Relaxed surfaces of ZrSn3O8 (P-421m)

Miller indices refer to the conventional cell with roughly a = 4.8 Å, c = 12.9 Å. A slab's termination, or an adsorbate's site, needn't be the most stable one. Unless it was free, the lattice is the bulk crystal's, which may come from another functional.

A (110) slab (64 O, 24 Sn and 8 Zr atoms), relaxed in r2SCAN:
96
Lattice="6.7682 0 0 0 12.8858 0 0 0 27.8047" pbc="T T F"
O 1.692 0.844 7.398
O 1.692 4.074 7.415
O 1.692 7.245 7.45
O 1.692 10.399 7.399
Zr 1.692 12.052 8.413
Sn 1.692 2.473 8.564
Sn 1.692 5.647 8.613
Sn 1.692 8.827 8.631
O 3.819 2.462 8.689
O 6.334 2.462 8.689
O 3.822 5.651 8.713
O 6.331 5.651 8.713
O 3.82 8.844 8.718
O 6.332 8.844 8.718
O 3.824 12.026 8.697
O 6.328 12.026 8.697
Zr 5.076 0.8 9.022
Sn 5.076 4.049 8.989
Sn 5.076 7.245 8.998
Sn 5.076 10.442 9.031
O 1.692 0.884 10.01
O 1.692 10.422 10.037
O 1.692 4.047 10.058
O 1.692 7.232 10.075
O 5.076 0.825 10.958
O 5.076 4.051 10.987
O 5.076 7.235 10.991
O 5.076 10.454 11.013
Zr 1.692 0.815 11.99
Sn 1.692 10.427 12.038
Sn 1.692 4.045 12.085
Sn 1.692 7.239 12.1
O 0.352 2.443 12.18
O 3.032 2.443 12.18
O 0.366 5.642 12.201
O 3.018 5.642 12.201
O 0.361 8.837 12.185
O 3.023 8.837 12.185
O 0.378 12.05 12.213
O 3.006 12.05 12.213
Sn 5.076 2.461 12.337
Sn 5.076 5.642 12.342
Sn 5.076 8.836 12.328
Zr 5.076 12.064 12.481
O 5.076 0.869 13.597
O 5.076 4.046 13.626
O 5.076 7.243 13.612
O 5.076 10.405 13.66
O 1.692 10.405 14.145
O 1.692 0.869 14.208
O 1.692 4.046 14.179
O 1.692 7.243 14.193
Zr 1.692 12.064 15.324
Sn 1.692 2.461 15.468
Sn 1.692 5.642 15.463
Sn 1.692 8.836 15.477
O 3.736 2.443 15.625
O 6.416 2.443 15.625
O 3.75 5.642 15.604
O 6.402 5.642 15.604
O 3.745 8.837 15.62
O 6.407 8.837 15.62
O 3.762 12.05 15.592
O 6.39 12.05 15.592
Sn 5.076 4.045 15.72
Sn 5.076 7.239 15.704
Zr 5.076 0.815 15.814
Sn 5.076 10.427 15.767
O 1.692 0.825 16.846
O 1.692 4.051 16.818
O 1.692 7.235 16.813
O 1.692 10.454 16.791
O 5.076 4.047 17.747
O 5.076 7.232 17.729
O 5.076 0.884 17.794
O 5.076 10.422 17.768
Zr 1.692 0.8 18.783
Sn 1.692 4.049 18.816
Sn 1.692 7.245 18.807
Sn 1.692 10.442 18.774
O 0.434 2.462 19.115
O 2.95 2.462 19.115
O 0.437 5.651 19.092
O 2.947 5.651 19.092
O 0.436 8.844 19.087
O 2.948 8.844 19.087
O 0.44 12.026 19.107
O 2.944 12.026 19.107
Sn 5.076 2.473 19.241
Sn 5.076 5.647 19.192
Sn 5.076 8.827 19.174
Zr 5.076 12.052 19.392
O 5.076 0.844 20.407
O 5.076 4.074 20.39
O 5.076 7.245 20.355
O 5.076 10.399 20.406

A (104) slab (64 O, 24 Sn and 8 Zr atoms), relaxed in r2SCAN:
96
Lattice="4.7859 0 0 0 23.0763 0 0 0 24.7284" pbc="T T F"
O 1.399 6.061 7.447
O 1.439 0.094 7.529
O 0.868 8.982 7.536
O 1.078 3.08 7.553
O 1.507 11.798 7.585
O 0.866 14.621 7.635
O 1.502 17.437 7.65
O 0.923 20.278 7.594
Zr 0.205 4.677 8.258
Zr 2.176 7.67 8.273
Sn 2.233 1.682 8.38
Sn 0.143 10.59 8.422
Sn 0.204 21.893 8.448
Sn 2.199 13.405 8.495
Sn 0.175 16.226 8.535
Sn 2.213 19.051 8.51
O 3.87 0.564 9.045
O 3.351 3.424 8.997
O 3.817 6.459 9.043
O 3.318 9.44 9.068
O 3.878 12.292 9.141
O 3.286 15.107 9.208
O 3.872 17.93 9.217
O 3.324 20.774 9.154
O 0.91 4.894 10.13
O 1.457 7.811 10.156
O 1.5 1.942 10.252
O 0.911 10.706 10.295
O 0.949 22.128 10.325
O 1.477 13.564 10.382
O 0.909 16.41 10.419
O 1.468 19.26 10.386
Zr 2.503 3.702 10.878
Sn 4.713 6.614 10.88
Sn 2.445 9.503 10.944
Zr 4.714 0.786 10.993
Sn 4.734 12.372 11.062
Sn 2.438 15.233 11.135
Sn 4.728 18.087 11.138
Sn 2.456 20.939 11.069
O 3.299 5.408 11.74
O 3.883 8.287 11.734
O 3.905 2.514 11.805
O 3.277 11.167 11.814
O 3.28 22.655 11.838
O 3.896 14.04 11.917
O 3.883 19.773 11.935
O 3.288 16.9 11.983
O 0.895 6.671 12.745
O 1.49 3.798 12.793
O 1.503 9.531 12.812
O 0.887 0.917 12.89
O 0.884 12.404 12.915
O 1.512 21.057 12.923
O 1.49 15.284 12.995
O 0.906 18.164 12.988
Sn 2.335 5.484 13.591
Sn 0.045 8.339 13.593
Sn 0.063 2.632 13.66
Sn 2.341 11.199 13.666
Zr 2.321 22.786 13.735
Sn 0.052 14.068 13.784
Sn 2.32 16.957 13.848
Zr 0.11 19.87 13.851
O 3.861 4.312 14.342
O 3.302 7.161 14.31
O 3.87 10.008 14.347
O 3.342 1.444 14.404
O 3.304 12.865 14.433
O 3.893 21.629 14.477
O 3.85 15.76 14.572
O 3.302 18.677 14.598
O 1.479 5.641 15.511
O 0.893 8.464 15.521
O 0.931 2.798 15.574
O 1.485 11.279 15.587
O 0.925 14.131 15.66
O 1.424 17.113 15.686
O 0.958 20.147 15.732
O 1.477 23.008 15.683
Sn 4.606 4.52 16.218
Sn 2.568 7.345 16.193
Sn 4.592 10.167 16.234
Sn 2.597 1.678 16.281
Sn 2.536 12.982 16.306
Sn 4.626 21.89 16.349
Zr 4.569 15.902 16.455
Zr 2.598 18.894 16.471
O 3.316 3.293 17.134
O 3.895 6.134 17.079
O 3.259 8.95 17.094
O 3.9 11.774 17.143
O 3.832 0.401 17.199
O 3.261 14.589 17.192
O 3.471 20.491 17.176
O 3.792 17.51 17.281

A (100) slab (48 O, 18 Sn and 6 Zr atoms), relaxed in r2SCAN:
72
Lattice="4.7859 0 0 0 12.8858 0 0 0 28.8402" pbc="T T F"
O 3.076 2.471 7.408
O 3.057 5.644 7.409
O 3.07 8.82 7.387
O 3.166 12.027 7.42
Zr 2.597 0.801 8.331
Sn 2.51 10.42 8.429
Sn 2.459 4.059 8.463
Sn 2.476 7.24 8.456
O 1.377 11.995 9.226
O 1.349 2.467 9.258
O 1.36 5.657 9.321
O 1.371 8.835 9.307
O 3.864 0.832 9.872
O 3.842 10.423 9.944
O 3.831 4.06 9.952
O 3.84 7.24 9.961
Sn 0.044 2.459 10.803
Sn 0.033 8.834 10.849
Zr 0.097 12.059 10.806
Sn 0.027 5.646 10.862
O 0.966 0.843 11.713
O 0.983 4.043 11.753
O 0.974 7.243 11.77
O 0.994 10.436 11.761
O 3.382 2.444 12.272
O 3.365 5.647 12.323
O 3.374 8.837 12.317
O 3.354 12.044 12.283
Zr 2.456 0.806 13.203
Sn 2.431 4.039 13.221
Sn 2.425 7.245 13.238
Sn 2.445 10.438 13.228
O 1.494 2.438 14.146
O 1.492 5.639 14.144
O 1.508 12.048 14.141
O 1.494 8.85 14.157
O 3.901 0.838 14.7
O 3.887 4.035 14.683
O 3.885 7.246 14.697
O 3.887 10.448 14.694
Sn 0.052 2.448 15.612
Sn 0.032 5.641 15.602
Sn 0.038 8.847 15.619
Zr 0.063 12.08 15.637
O 0.981 4.049 16.523
O 0.972 7.239 16.517
O 0.962 0.842 16.557
O 0.989 10.442 16.568
O 3.387 2.45 17.079
O 3.367 5.643 17.07
O 3.376 8.843 17.087
O 3.359 12.042 17.127
Zr 2.489 0.827 18.034
Sn 2.426 4.051 17.992
Sn 2.42 7.24 17.978
Sn 2.437 10.427 18.038
O 1.449 2.463 18.896
O 1.447 5.646 18.879
O 1.438 8.825 18.888
O 1.471 12.054 18.968
O 3.764 4.05 19.533
O 3.752 7.229 19.52
O 3.77 0.891 19.615
O 3.742 10.419 19.582
Sn 0.117 2.466 20.412
Sn 0.083 5.646 20.384
Sn 0.066 8.826 20.378
Zr 0.204 12.085 20.509
O 0.773 0.859 21.42
O 0.664 7.241 21.431
O 0.683 10.415 21.432
O 0.677 4.066 21.454

A (102) slab (48 O, 18 Sn and 6 Zr atoms), relaxed in r2SCAN:
72
Lattice="4.7859 0 0 0 16.0518 0 0 0 26.0042" pbc="T T F"
O 1.069 3.925 7.442
O 1 12.163 7.398
O 4.154 7.205 7.714
O 4.08 15.472 7.815
Sn 0.044 13.704 8.036
Sn 0.093 5.447 8.098
O 1.475 1.163 8.439
O 1.433 9.261 8.378
Zr 2.127 11.024 8.719
Sn 2.18 2.902 8.845
O 3.268 4.676 8.982
O 3.305 12.848 8.964
Zr 4.73 8.307 9.336
Sn 0.019 0.312 9.529
O 1.01 6.414 9.579
O 0.998 14.5 9.594
O 3.816 10.19 9.708
O 3.833 2.127 9.825
O 1.381 11.796 10.402
O 1.354 3.751 10.479
Sn 2.416 5.526 10.718
O 3.323 7.385 10.711
Sn 2.449 13.63 10.681
O 3.357 15.478 10.801
O 0.876 9.039 11.237
O 0.913 1.005 11.331
Sn 4.722 10.835 11.517
Sn 4.73 2.79 11.617
O 3.83 4.636 11.843
O 3.856 12.702 11.793
O 1.491 6.255 12.394
Zr 2.364 8.151 12.387
O 1.507 14.317 12.373
Sn 2.393 0.13 12.495
O 3.27 10.035 12.675
O 3.278 1.967 12.772
O 0.886 11.586 13.233
O 0.877 3.519 13.329
Sn 0 13.424 13.509
Zr 4.757 5.403 13.617
O 3.884 7.299 13.61
O 3.899 15.289 13.631
O 1.463 0.852 14.211
O 1.437 8.918 14.161
Sn 2.337 10.764 14.387
Sn 2.329 2.719 14.487
O 3.306 12.549 14.673
O 3.269 4.515 14.767
O 0.964 14.128 15.203
O 0.93 6.169 15.293
Sn 0.023 8.028 15.286
Sn 0.057 15.975 15.323
O 3.747 9.803 15.525
O 3.773 1.758 15.602
O 1.44 11.427 16.18
O 1.423 3.364 16.296
O 3.403 7.14 16.425
O 3.391 15.106 16.41
Sn 2.412 13.242 16.475
Zr 2.337 5.246 16.668
O 0.912 0.706 17.04
O 0.875 8.878 17.023
Sn 4.573 10.652 17.159
Zr 4.52 2.53 17.285
O 3.826 4.293 17.626
O 3.868 12.391 17.565
Sn 2.486 8.107 17.906
Sn 2.437 15.902 17.968
O 1.687 14.133 18.189
O 1.762 6.349 18.29
O 3.393 1.391 18.607
O 3.462 9.629 18.562

A (103) slab (64 O, 24 Sn and 8 Zr atoms), relaxed in r2SCAN:
96
Lattice="4.7859 0 0 0 19.292 0 0 0 28.5023" pbc="T T F"
O 1.068 0.332 7.498
O 1.407 16.705 7.899
O 0.861 13.906 8.29
Sn 0.086 1.723 8.411
O 4.099 3.498 8.483
O 1.386 11.036 8.613
Sn 2.178 18.327 8.655
Sn 0.114 15.581 8.972
O 1.029 8.127 9.089
O 3.297 0.727 9.152
Zr 2.175 12.709 9.232
O 3.852 17.354 9.442
O 1.513 5.203 9.472
Zr 0.181 9.787 9.629
O 3.295 14.586 9.788
O 1.007 2.302 10.074
Sn 2.226 6.9 10.099
O 3.817 11.683 10.154
Sn 0.035 4.164 10.311
O 1.396 18.833 10.436
O 3.304 8.711 10.494
O 0.931 16.007 10.78
O 3.869 5.937 10.905
Sn 2.444 1.272 11.005
O 1.436 13.144 11.069
O 3.38 3.051 11.44
O 0.908 10.26 11.444
Sn 4.743 17.719 11.355
Sn 2.418 14.897 11.646
O 3.855 0.175 11.938
O 1.47 7.369 11.93
Sn 4.724 12.043 11.965
O 0.917 4.48 12.258
O 3.29 16.657 12.272
Zr 2.478 9.136 12.379
O 3.86 13.817 12.58
O 1.503 1.623 12.795
Zr 4.763 6.227 12.826
O 3.305 10.972 12.953
O 0.896 18.086 13.163
Sn 2.406 3.424 13.252
O 3.879 8.08 13.427
O 1.483 15.243 13.479
Sn 4.774 0.568 13.748
O 3.255 5.212 13.799
O 0.901 12.394 13.792
Sn 2.385 17.009 14.103
O 1.477 9.524 14.233
O 3.87 2.347 14.269
Sn 4.778 14.154 14.4
O 0.862 6.66 14.703
O 3.294 18.77 14.71
Sn 2.381 11.303 14.755
O 3.876 15.92 15.023
O 1.486 3.791 15.075
Sn 0.013 8.447 15.25
O 3.289 13.077 15.339
O 0.912 0.9 15.55
Zr 2.37 5.644 15.677
O 3.896 10.248 15.707
O 1.467 17.346 15.922
Zr 0.085 2.735 16.123
O 3.31 7.392 16.244
O 0.897 14.506 16.231
Sn 2.331 19.12 16.538
O 3.863 4.502 16.573
O 1.462 11.696 16.564
Sn 0.025 16.266 16.856
O 3.301 1.611 17.058
O 0.987 8.82 17.062
Sn 2.35 13.444 17.147
O 3.829 18.019 17.433
Sn 0.051 10.6 17.497
O 1.477 5.934 17.597
O 3.324 15.156 17.722
O 0.911 3.16 18.009
O 3.789 12.33 18.066
Sn 2.428 7.707 18.191
O 1.424 0.188 18.348
Sn 4.619 4.971 18.404
O 3.4 9.569 18.428
O 0.902 16.577 18.715
Zr 2.574 2.084 18.874
O 3.906 6.668 19.03
O 1.459 13.809 19.06
Zr 4.568 18.454 19.27
O 3.422 3.744 19.413
O 0.904 11.144 19.35
Sn 2.507 15.582 19.531
Sn 4.571 12.836 19.847
O 3.779 0.835 19.889
O 1.706 8.373 20.019
Sn 2.479 10.149 20.091
O 3.254 17.257 20.213
O 3.8 14.458 20.603
O 3.461 11.539 21.004

A (101) slab (48 O, 18 Sn and 6 Zr atoms), relaxed in r2SCAN:
72
Lattice="4.7859 0 0 0 13.7458 0 0 0 29.6303" pbc="T T F"
O 4.243 3.348 7.419
O 1.044 13.734 7.892
Sn 0.088 1.629 8.129
O 4.115 6.345 8.516
Sn 4.706 4.542 9.007
O 3.326 1.078 9.22
O 1.09 2.851 9.359
Zr 2.163 12.919 9.487
O 3.978 9.188 9.613
O 1.361 11.216 9.668
Sn 4.695 7.422 10.107
O 1.046 5.675 10.341
O 3.373 3.983 10.413
Sn 2.428 2.174 10.729
O 3.778 12.425 10.732
O 1.35 0.387 10.875
Zr 4.704 10.472 10.898
O 0.992 8.612 11.396
O 3.338 6.907 11.502
Sn 2.362 5.139 11.825
O 3.848 1.607 12.024
O 1.452 3.318 12.117
Sn 4.723 13.487 12.287
O 3.299 9.968 12.471
O 0.878 11.711 12.53
Sn 2.361 8.157 12.844
O 3.824 4.596 13.163
O 1.412 6.326 13.193
Sn 4.778 2.776 13.465
O 3.271 13.026 13.628
O 0.914 0.945 13.691
Zr 2.323 11.143 13.899
O 3.792 7.631 14.239
O 1.418 9.303 14.277
Sn 4.739 5.825 14.552
O 3.296 2.257 14.775
O 0.903 3.99 14.855
Sn 2.346 0.422 15.079
O 3.811 10.691 15.354
O 1.399 12.363 15.391
Zr 4.716 8.851 15.731
O 3.307 5.303 15.939
O 0.878 6.968 16.002
Sn 2.385 3.471 16.165
O 3.805 13.667 16.438
O 1.431 1.652 16.467
Sn 4.754 11.836 16.787
O 3.271 8.282 17.1
O 0.906 10.026 17.159
Sn 2.33 6.506 17.343
O 3.845 2.93 17.514
O 1.455 4.641 17.607
Sn 4.755 1.109 17.806
O 0.945 13.086 18.128
O 3.385 11.381 18.234
Zr 2.311 9.521 18.732
O 3.743 5.861 18.756
Sn 0.035 4.074 18.901
O 1.385 7.569 18.898
O 0.98 2.264 19.217
O 3.439 0.573 19.289
Sn 2.302 12.572 19.523
O 3.754 8.777 19.962
O 1.585 10.805 20.017
Zr 4.556 7.075 20.143
O 3.483 3.396 20.271
O 0.933 5.169 20.41
Sn 2.313 1.705 20.623
O 1.722 13.649 21.114
Sn 2.481 4.619 21.501
O 3.437 6.26 21.738
O 1.85 2.9 22.211

A (201) slab (80 O, 30 Sn and 10 Zr atoms), relaxed in r2SCAN:
120
Lattice="4.7859 0 0 0 26.2122 0 0 0 27.7113" pbc="T T F"
O 2.844 1.839 7.382
O 4.229 16.389 7.72
O 3.121 4.956 8.029
O 4.125 19.55 8.279
Zr 2.327 0.165 8.365
O 1.118 24.858 8.363
O 3.031 8 8.556
Sn 2.484 3.235 8.749
O 1.102 13.191 8.683
Sn 0.115 14.819 8.694
O 4.052 22.581 8.877
Sn 4.714 17.841 9.058
O 3.18 11.051 9.164
O 1.312 1.55 9.394
Sn 2.467 6.282 9.364
Sn 4.743 20.89 9.634
O 3.751 25.959 9.647
O 1.127 16.244 9.671
O 1.332 4.567 9.862
Sn 2.474 9.341 9.902
O 3.368 14.413 9.881
Zr 0.051 24.051 9.903
O 1.087 19.207 10.148
O 3.814 2.843 10.222
Zr 2.375 12.508 10.174
O 1.338 7.654 10.478
O 3.393 17.499 10.537
O 1.096 22.308 10.665
O 3.812 5.982 10.849
Sn 0.002 1.094 10.884
O 1.357 10.748 10.946
O 3.404 20.62 11.105
Sn 2.406 15.743 11.172
O 1.005 25.568 11.281
Sn 0.004 4.242 11.4
O 3.807 9.078 11.383
O 3.387 23.819 11.536
O 1.375 14.018 11.565
Sn 2.404 18.911 11.691
O 3.805 12.336 11.823
O 0.947 2.517 12.026
Sn 0.021 7.395 12.024
Sn 2.436 22.088 12.205
O 3.346 0.838 12.261
O 1.476 17.185 12.307
Zr 4.761 10.599 12.487
O 3.855 15.499 12.542
O 0.959 5.641 12.571
O 3.34 3.95 12.826
O 1.458 20.346 12.821
Zr 2.421 25.216 12.759
Sn 4.779 13.724 13.056
O 3.869 18.633 13.097
O 0.963 8.82 13.18
O 1.483 23.475 13.416
Sn 2.393 2.209 13.467
O 3.36 7.135 13.456
O 0.925 12.002 13.704
Sn 0.027 16.901 13.727
O 3.84 21.824 13.69
O 1.447 0.456 14.021
Sn 2.419 5.379 13.984
O 3.318 10.278 14.007
Sn 0 20.071 14.244
O 0.967 15.145 14.255
O 3.875 25.017 14.295
O 3.356 13.46 14.531
O 1.476 3.647 14.614
Sn 2.386 8.557 14.655
O 3.851 1.934 14.89
O 0.947 18.33 14.886
Zr 0.028 23.276 14.952
O 3.352 16.639 15.14
O 1.462 6.782 15.169
Zr 2.368 11.681 15.224
O 3.869 5.095 15.405
Sn 0.043 0.192 15.506
O 0.953 21.442 15.45
Sn 2.414 14.885 15.687
O 3.34 19.763 15.685
O 1.413 9.944 15.889
Sn 0.011 3.369 16.021
O 3.767 8.262 16.146
O 0.994 24.673 16.175
O 1.414 13.202 16.329
Sn 2.397 18.039 16.312
O 3.398 22.925 16.43
Sn 0.013 6.537 16.54
O 1.012 1.66 16.606
O 3.75 11.532 16.765
Sn 2.395 21.186 16.828
O 1.419 16.298 16.862
O 3.489 26.184 17.047
O 1 4.781 17.175
O 3.731 14.626 17.234
Zr 4.768 9.772 17.537
O 1.421 19.437 17.49
O 3.48 3.073 17.563
O 0.975 7.867 17.83
Sn 0.081 12.939 17.809
O 3.725 17.713 17.849
Zr 2.444 24.441 17.808
O 3.52 6.036 18.04
Sn 2.35 1.39 18.078
O 1.358 22.533 18.065
Sn 0.074 15.999 18.348
O 3.705 20.73 18.317
O 0.788 11.229 18.548
Sn 2.321 4.439 18.653
O 1.659 25.911 18.834
Sn 2.508 7.461 19.018
O 3.495 9.089 19.028
Sn 0.092 19.045 18.963
O 0.638 14.28 19.156
Zr 4.72 22.115 19.346
O 3.51 23.634 19.349
O 1.732 2.73 19.433
O 0.728 17.324 19.682
O 1.836 5.891 19.992
O 0.451 20.441 20.33

A (201) slab (80 O, 30 Sn and 10 Zr atoms), relaxed in r2SCAN:
120
Lattice="4.7859 0 0 0 26.2122 0 0 0 28.3005" pbc="T T F"
O 4.226 6.873 7.497
O 4.102 10.04 8.019
O 2.984 24.587 8.245
O 1.087 3.665 8.451
Sn 0.093 5.292 8.473
O 4.025 13.268 8.658
Sn 4.722 8.346 8.819
O 3.159 1.718 8.877
O 4.156 16.359 9.152
Sn 2.265 23.054 9.241
Zr 4.593 11.504 9.277
O 1.241 21.442 9.252
O 1.088 6.731 9.46
Zr 2.558 26.177 9.469
O 3.329 4.916 9.662
O 3.985 19.407 9.747
O 1.075 9.729 9.871
Sn 2.29 3.102 10.036
Sn 4.71 14.642 9.954
O 1.264 24.548 10.172
O 3.373 8.006 10.274
O 1.045 12.941 10.443
Sn 4.725 17.727 10.484
O 3.787 22.668 10.456
O 1.3 1.359 10.637
O 3.352 11.167 10.802
Sn 0.045 20.842 10.828
Sn 2.397 6.275 10.93
O 3.772 25.861 10.997
O 1.063 16.016 11.071
O 1.365 4.524 11.31
Sn 2.362 9.411 11.406
O 3.374 14.356 11.445
O 1.074 19.13 11.543
O 3.745 2.863 11.581
Zr 0.023 24.064 11.706
Zr 2.323 12.628 12.015
O 3.392 17.447 11.984
Sn 4.727 1.118 12.125
O 1.444 7.686 12.082
O 0.995 22.276 12.09
O 3.84 5.998 12.301
O 3.41 20.63 12.435
O 1.438 10.817 12.591
Sn 2.388 15.771 12.616
Sn 4.748 4.222 12.806
O 3.827 9.124 12.827
O 0.851 25.599 12.839
Sn 2.427 18.91 13.065
O 3.269 23.806 13.053
O 1.405 14.039 13.218
O 0.905 2.487 13.372
Sn 4.773 7.396 13.516
O 3.797 12.376 13.524
O 3.292 0.814 13.587
Sn 2.391 22.014 13.59
O 1.445 17.195 13.742
O 0.93 5.627 14.023
Zr 4.722 10.567 14.042
O 3.83 15.506 14.074
O 1.437 20.317 14.226
O 3.323 3.984 14.278
Zr 2.33 25.256 14.259
O 3.838 18.628 14.559
O 0.899 8.797 14.714
Sn 4.784 13.81 14.711
Sn 2.38 2.215 14.784
O 1.404 23.447 14.776
O 3.298 7.124 14.929
O 3.798 21.784 15.082
O 0.876 12.017 15.248
Sn 0.034 16.913 15.236
O 1.434 0.487 15.474
Sn 2.355 5.389 15.494
O 3.244 10.224 15.461
Sn 4.781 20.052 15.685
O 3.831 25.006 15.709
O 1.017 15.193 15.865
O 1.447 3.613 15.999
O 3.837 1.925 16.218
Sn 2.334 8.493 16.175
O 3.388 13.547 16.21
O 0.999 18.376 16.317
Zr 4.716 23.195 16.285
Zr 2.416 11.759 16.594
O 1.353 6.748 16.72
O 3.467 16.693 16.758
Sn 4.755 0.2 16.895
O 0.981 21.467 16.855
O 3.758 5.086 16.991
O 3.456 19.807 17.229
O 1.379 9.962 17.304
Sn 0.004 3.336 17.37
Sn 2.438 14.982 17.473
O 0.96 24.656 17.499
O 3.693 8.251 17.663
O 1.394 13.156 17.845
Sn 2.332 18.096 17.817
O 3.438 22.882 17.857
O 0.981 1.605 18.026
O 3.657 11.275 18.129
Sn 4.683 6.509 18.264
Sn 2.317 21.181 18.347
O 3.468 26.094 18.43
O 0.937 4.695 18.638
O 1.593 16.416 18.553
O 3.481 2.88 18.841
Zr 0.165 9.646 18.831
O 3.633 14.381 19.048
Zr 2.2 24.319 19.023
Sn 4.657 12.769 19.06
O 1.763 19.464 19.149
O 0.766 7.893 19.424
Sn 2.329 1.265 19.482
O 1.633 22.555 19.642
Sn 2.486 4.319 19.828
O 3.479 5.945 19.849
O 0.591 11.236 20.055
O 1.71 25.783 20.282
O 1.833 2.738 20.804

A (203) slab (80 O, 30 Sn and 10 Zr atoms), relaxed in r2SCAN:
120
Lattice="4.7859 0 0 0 29.5011 0 0 0 27.3194" pbc="T T F"
O 1.026 28.998 7.434
O 4.252 2.896 7.469
Sn 0.077 1.094 7.918
O 4.148 24.073 8.363
O 1.082 20.794 8.46
O 1.404 26.223 8.747
O 3.319 0.365 8.913
Sn 0.091 22.367 8.943
Zr 2.148 27.983 8.874
O 4.111 5.683 9.005
Sn 4.72 3.842 9.228
O 1.077 2.086 9.33
O 0.998 12.942 9.435
O 4.089 16.286 9.383
O 1.443 18.158 9.769
Zr 4.726 25.353 9.839
Sn 0.041 14.546 9.856
O 3.272 21.703 9.917
Sn 2.172 19.917 9.979
O 3.799 27.274 9.985
O 1.018 23.517 10.287
O 1.363 28.937 10.449
O 3.364 3.067 10.505
Sn 2.433 1.245 10.587
O 3.932 8.317 10.553
O 1.042 4.741 10.717
Sn 4.672 6.519 10.749
O 1.337 10.235 10.909
Zr 2.114 11.954 10.923
O 3.289 13.849 10.876
Sn 0.005 17.398 10.953
O 3.814 19.258 11.048
O 1 15.588 11.272
O 3.326 24.604 11.312
O 1.339 20.976 11.488
Sn 2.414 22.756 11.529
O 0.881 26.299 11.629
Sn 4.723 28.104 11.718
O 3.856 0.472 11.775
O 1.474 2.135 12.143
Sn 2.379 4 12.097
O 3.332 5.79 12.063
Zr 4.65 9.389 12.053
O 3.755 11.325 12.093
O 0.95 7.464 12.22
O 3.361 16.689 12.345
O 1.334 13.001 12.455
Sn 2.429 14.815 12.458
O 0.913 18.351 12.655
Sn 4.723 20.142 12.73
O 3.82 22.004 12.76
Zr 2.366 25.554 12.896
O 3.272 27.448 12.966
O 1.484 23.674 13.109
O 3.886 3.241 13.289
O 0.897 29.049 13.318
Sn 4.781 1.402 13.422
O 3.273 8.658 13.515
O 1.427 4.96 13.615
Sn 2.326 6.873 13.566
O 3.82 14.06 13.704
O 0.881 10.362 13.804
Sn 4.719 12.147 13.754
Sn 2.388 17.618 13.898
O 1.493 15.779 14.03
O 3.29 19.472 14.001
O 3.877 24.846 14.21
O 0.879 21.073 14.354
Zr 4.759 22.966 14.423
O 1.427 26.517 14.56
Sn 2.33 28.379 14.589
O 3.306 0.669 14.665
Sn 0.036 4.205 14.861
O 3.727 6.019 14.864
O 0.968 2.331 14.974
O 3.343 11.555 15.1
O 1.362 7.695 15.226
Sn 4.772 15.02 15.222
O 3.867 16.885 15.177
Zr 2.257 9.631 15.267
O 0.939 13.23 15.256
O 1.463 18.548 15.544
Sn 2.33 20.417 15.602
O 3.274 22.222 15.691
Sn 0.021 25.765 15.79
O 3.731 27.545 15.831
O 3.393 3.432 16.047
O 0.933 23.917 16.007
O 1.421 29.262 16.272
Sn 2.398 1.622 16.366
O 0.896 5.17 16.444
Zr 4.507 7.066 16.396
O 3.73 8.785 16.41
Sn 2.279 12.5 16.571
O 3.435 14.279 16.603
Sn 0.04 17.775 16.732
O 1.539 10.703 16.767
O 0.971 15.953 16.815
O 3.756 19.584 16.87
O 3.411 25.004 17.032
O 1.406 21.247 17.334
Sn 4.565 28.604 17.34
O 0.88 26.818 17.403
Sn 2.434 4.473 17.464
Zr 2.333 23.168 17.481
O 3.836 0.862 17.551
O 1.696 2.734 17.936
O 3.391 6.078 17.884
O 3.47 16.934 17.99
Sn 2.327 15.178 18.092
O 1.718 13.337 18.314
O 0.926 18.655 18.406
Zr 4.541 20.538 18.445
Sn 2.484 26.154 18.376
O 3.797 22.298 18.572
O 3.475 27.727 18.86
O 1.755 24.448 18.956
Sn 2.47 17.926 19.402
O 1.859 16.124 19.85
O 3.419 19.523 19.885
